Relaxed surfaces of As7P (R3m)

Miller indices refer to the conventional cell with roughly a = 7.5 Å, c = 10.5 Å. A slab's termination, or an adsorbate's site, needn't be the most stable one. Unless it was free, the lattice is the bulk crystal's, which may come from another functional.

A (0001) slab (21 As and 3 P atoms), relaxed in r2SCAN+D4 with the first 8 atoms held:
24
Lattice="7.4159 0 0 -3.708 6.4224 0 0 0 22.433" pbc="T T F"
As 3.708 2.141 10.591
As 0 2.19 10.568
As -1.811 5.327 10.568
As 1.811 5.327 10.568
P 0 4.282 11.749
As 1.857 1.072 11.865
As 5.559 1.072 11.865
As 3.708 4.278 11.865
As 0 4.282 6.927
As 1.788 1.032 6.958
As 5.628 1.032 6.958
As 3.708 4.358 6.958
P 0 0 8.202
As -1.845 3.216 8.238
As 1.845 3.216 8.238
As 0 6.412 8.238
As 0 0 14.223
As 3.708 0.035 14.185
As 1.884 3.194 14.185
As 5.532 3.194 14.185
P 3.708 2.141 15.377
As 0 2.144 15.508
As -1.852 5.351 15.508
As 1.852 5.351 15.508
